Relaxed structures: C2/c Ta2O5(111) on R-3c Al2O3(01-12)

1 cell of Ta2O5(111) on 2 of Al2O3(01-12), with [1-10] along [20-2-1]; the film is strained by +2.1% and −5.0% in the plane and +0.1% along its normal. The learned potential PET-MAD placed the film on the substrate, for up to three pairs of terminations. DFT then relaxed up to 6 Å on each side of the interface, with the rest of the substrate held and the rest of the film rigid, and the same atoms of each slab alone.

The interface (40 Al, 120 O and 24 Ta atoms), relaxed in r2SCAN+rVV10:
184
Lattice="4.7491 5.1145 0 -4.7491 5.1145 0 0 0 50.4" pbc="T T F"
O -0.766 3.574 7.014
O -1.608 6.132 7.012
O 3.141 6.132 7.012
O -0.766 8.689 7.014
Al -2.239 2.68 7.421
Al -0.135 5.237 7.421
Al 4.614 5.237 7.421
Al -2.239 7.795 7.421
O 0.93 1.597 7.927
O -3.304 4.154 7.927
O 1.445 4.154 7.927
O 0.93 6.712 7.927
Al 0.019 3.032 8.703
Al -2.392 5.589 8.702
Al 2.357 5.589 8.702
Al 0.019 8.146 8.703
O -1.639 2.291 9.152
O -0.735 4.849 9.152
O 4.014 4.849 9.152
O -1.639 7.406 9.152
O 0.736 3.118 10.429
O -3.111 5.676 10.428
O 1.638 5.676 10.428
O 0.736 8.232 10.429
Al -0.001 4.905 10.815
Al -2.373 7.463 10.814
Al 2.376 7.462 10.814
Al -0.001 10.02 10.815
O -0.92 1.233 11.522
O -1.454 3.791 11.522
O 3.295 3.791 11.522
O -0.92 6.348 11.522
Al 0 2.676 12.23
Al -2.375 5.233 12.23
Al 2.375 5.233 12.23
Al 0 7.79 12.23
O 1.647 1.909 12.585
O -4.022 4.466 12.585
O 0.727 4.466 12.585
O 1.647 7.023 12.585
O -0.727 2.763 13.931
O -1.647 5.32 13.931
O 3.102 5.32 13.931
O -0.727 7.878 13.931
Al 0 4.553 14.286
Al -2.374 7.11 14.286
Al 2.374 7.11 14.286
Al 0 9.668 14.286
O 1.454 3.438 14.994
O -3.829 5.995 14.994
O 0.92 5.995 14.994
O 1.454 8.553 14.994
Al 0 2.323 15.702
Al -2.374 4.881 15.702
Al 2.374 4.881 15.702
Al 0 7.438 15.702
O -0.727 4.114 16.057
O -1.647 6.671 16.057
O 3.102 6.671 16.057
O -0.727 9.228 16.057
O 0.727 2.411 17.402
O -3.102 4.968 17.402
O 1.647 4.968 17.402
O 0.727 7.525 17.402
Al 0 4.201 17.758
Al -2.374 6.758 17.758
Al 2.374 6.758 17.758
Al 0 9.315 17.758
O -1.456 3.085 18.47
O -0.922 5.636 18.464
O 3.834 5.649 18.46
O -1.456 8.203 18.451
Al -0.007 1.978 19.181
Al -2.365 4.521 19.199
Al 2.375 4.537 19.166
Al 0.003 7.078 19.162
O 0.732 3.766 19.528
O -3.115 6.307 19.536
O 1.648 6.324 19.545
O 0.733 8.868 19.546
O 3.096 4.622 20.837
O -0.762 7.119 20.817
O -0.722 2.088 20.899
O -1.636 4.585 20.924
Al 0.036 3.856 21.236
Al -2.417 6.396 21.237
Al -0.016 8.988 21.235
Al 2.397 6.38 21.28
O 1.44 2.753 21.968
O -3.8 5.28 21.961
O 0.891 5.3 22.001
O 1.465 7.802 22.009
Al -0.072 6.781 22.506
Al -0.033 1.595 22.646
Al -2.414 4.139 22.729
Al 2.472 4.208 22.682
O -0.71 8.448 22.878
O 3.172 5.901 22.974
O -1.632 5.917 23.059
O -0.768 3.372 23.22
O 0.754 1.674 24.288
O 1.747 4.252 24.336
O -3.235 4.22 24.492
Ta -2.333 6.071 25.042
Ta 0.066 3.365 25.127
O 1.286 6.724 25.145
O -1.272 7.605 25.17
O -0.912 4.908 25.464
Ta 0.405 8.283 25.751
Ta 2.4 5.346 25.866
O -1.077 2.235 26.193
O 4.158 4.761 26.391
O 1.261 4.005 26.582
O -3.087 6.184 26.755
O -3.097 3.638 27.291
O -0.336 7.255 27.46
O 2.094 6.014 27.811
Ta -1.561 2.664 28.189
O -0.507 4.258 28.314
Ta -3.722 5.275 28.332
O -0.157 1.518 28.715
O 2.218 3.332 28.765
Ta 1.127 4.758 29.106
Ta -1.027 7.355 29.14
O -2.293 5.827 29.32
O -0.039 9.106 29.481
O -2.188 2.848 29.908
O 0.424 6.426 30.072
O 2.659 5.379 30.596
O 0.522 3.844 30.761
O -1.626 7.814 31.188
O 0.639 0.931 31.467
Ta 4.186 4.531 31.5
Ta 1.866 7.01 31.535
O -1.571 5.136 31.971
O 0.853 8.479 32.001
Ta -2.583 6.605 32.434
O -1.355 2.455 32.501
Ta -0.154 3.97 32.472
O 0.91 5.801 32.783
O 3.509 4.657 33.21
O 1.372 3.121 33.374
O -1.141 7.189 33.899
O -3.279 5.653 34.064
O -0.678 4.509 34.49
Ta 2.815 3.705 34.837
Ta 0.386 6.341 34.803
O 1.587 7.855 34.769
O -0.622 1.831 35.273
O 1.801 5.175 35.303
Ta -1.635 3.3 35.737
Ta -3.954 5.78 35.774
O -0.407 9.38 35.803
O 1.858 2.496 36.086
O -0.292 6.467 36.513
O -2.429 4.931 36.676
O -0.193 3.884 37.201
O 2.419 7.463 37.366
O 0.271 1.205 37.792
Ta 1.344 3.064 38.142
O 2.529 4.566 38.131
Ta -0.955 5.531 38.161
O -2.023 6.971 38.618
O 0.261 8.773 38.7
Ta 1.783 7.666 39.046
Ta 4.07 5.207 39.057
O 0.555 6.123 39.13
O -1.938 4.296 39.342
O 0.64 3.162 39.842
O -1.532 1.658 40.016
O -4.03 5.715 40.521
O 3.198 4.256 40.764
O 1.173 8.16 41.137
O -1.222 6.326 41.32
Ta -2.53 4.866 41.525
Ta 0.021 2.267 41.562
O -1.15 3.623 41.991
Ta 0.124 7.116 42.255
O 1.417 3.038 42.518
Ta 2.763 4.519 42.481
O 3.819 6.089 42.683
O 1.188 5.739 42.898
O -3.111 5.236 43.118
O -0.749 8.368 43.349

The strained slab of C2/c Ta2O5(111) alone (60 O and 24 Ta atoms), relaxed in r2SCAN+rVV10:
84
Lattice="4.7491 5.1145 0 -4.7491 5.1145 0 0 0 33.6" pbc="T T F"
O 1.014 1.956 7.082
O 3.358 5.085 7.333
O -0.92 4.577 7.551
O -3.566 4.245 7.751
Ta -2.491 5.805 7.943
O -1.159 7.302 7.92
Ta 0.149 3.2 8.19
O 1.407 6.71 8.448
Ta 2.776 5.463 8.923
Ta 0.237 8.075 8.866
O 1.486 3.987 9.149
O -0.907 2.163 9.316
O -2.925 6.062 9.664
O -0.457 9.733 9.92
O -2.957 3.548 10.415
O -0.388 7.174 10.591
O 2.193 6.032 11.098
O -0.296 4.214 11.294
Ta -1.512 2.663 11.387
Ta -3.804 5.114 11.375
O 0.002 1.549 11.738
O 2.284 3.352 11.83
Ta 1.217 4.794 12.27
O -2.264 5.75 12.31
Ta -1.082 7.256 12.294
O -0.004 9.118 12.642
O -2.153 2.859 13.069
O 0.459 6.438 13.233
O 2.694 5.391 13.758
O 0.557 3.856 13.923
O -1.591 7.826 14.349
O 0.674 0.943 14.629
Ta 1.901 7.022 14.697
Ta -0.528 9.658 14.662
O -1.536 5.148 15.132
O 0.888 8.491 15.162
Ta -0.119 3.982 15.633
Ta -2.548 6.617 15.596
O -1.321 2.467 15.662
O 0.944 5.813 15.945
O 3.544 4.669 16.372
O 1.407 3.133 16.535
O -1.107 7.201 17.06
O -3.244 5.665 17.225
O -0.643 4.521 17.651
O 1.622 7.867 17.931
Ta 2.849 3.717 17.999
Ta 0.42 6.353 17.964
O -0.588 1.843 18.434
O 1.836 5.187 18.465
Ta -1.6 3.312 18.898
Ta -3.92 5.792 18.935
O -0.372 9.392 18.965
O 1.893 2.508 19.247
O -0.257 6.479 19.674
O -2.394 4.943 19.837
O -0.158 3.896 20.362
O 2.453 7.475 20.527
O 0.306 1.217 20.954
Ta 1.379 3.076 21.303
O 2.564 4.578 21.293
Ta -0.92 5.543 21.323
O -1.988 6.983 21.779
O 0.296 8.785 21.861
Ta 4.105 5.219 22.218
Ta 1.818 7.678 22.207
O 0.59 6.135 22.291
O -1.903 4.308 22.503
O 0.675 3.174 23.004
O -1.497 1.67 23.178
O -3.995 5.727 23.683
O 3.233 4.268 23.925
O 1.208 8.172 24.298
O -1.187 6.338 24.481
Ta 0.056 2.279 24.723
Ta -2.495 4.878 24.686
O -1.115 3.635 25.152
Ta 0.159 7.128 25.416
Ta 2.798 4.531 25.642
O 1.452 3.05 25.679
O -0.895 0.987 25.845
O 1.223 5.751 26.06
O -3.077 5.248 26.279
O -0.714 8.38 26.511
